Relaxed crystal structures

NbIrAs (Pnma), relaxed in PBE:
{"group": "Pnma", "cell": {"a": 6.293, "b": 4.078, "c": 7.416}, "sites": [["Nb", "4c", 0.0298, 0.25, 0.1783], ["Ir", "4c", 0.1403, 0.25, 0.5667], ["As", "4c", 0.248, 0.25, 0.883]]}

TiIrGa (Pnma), relaxed in PBE:
{"group": "Pnma", "cell": {"a": 6.013, "b": 4.283, "c": 7.428}, "sites": [["Ti", "4c", 0.0178, 0.25, 0.1764], ["Ga", "4c", 0.1533, 0.25, 0.5582], ["Ir", "4c", 0.2335, 0.25, 0.8886]]}

NbIrB (Pnma), relaxed in PBE:
{"group": "Pnma", "cell": {"a": 6.097, "b": 3.569, "c": 6.993}, "sites": [["Nb", "4c", 0.0217, 0.25, 0.1765], ["Ir", "4c", 0.1541, 0.25, 0.5613], ["B", "4c", 0.2734, 0.25, 0.8727]]}

Sc2Ir (Pnma), relaxed in r2SCAN:
{"group": "Pnma", "cell": {"a": 6.797, "b": 4.197, "c": 8.389}, "sites": [["Sc", "4c", 0.0096, 0.25, 0.1629], ["Sc", "4c", 0.1454, 0.25, 0.5751], ["Ir", "4c", 0.2446, 0.25, 0.8988]]}

ScTiIr (Pnma), relaxed in PBE:
{"group": "Pnma", "cell": {"a": 6.549, "b": 4.321, "c": 7.784}, "sites": [["Sc", "4c", 0.0134, 0.25, 0.1821], ["Ti", "4c", 0.1463, 0.25, 0.5725], ["Ir", "4c", 0.2664, 0.25, 0.9042]]}

LuScIr (Pnma), relaxed in r2SCAN:
{"group": "Pnma", "cell": {"a": 7.013, "b": 4.191, "c": 8.588}, "sites": [["Lu", "4c", 0.0158, 0.25, 0.1698], ["Sc", "4c", 0.1436, 0.25, 0.5669], ["Ir", "4c", 0.2573, 0.25, 0.8922]]}
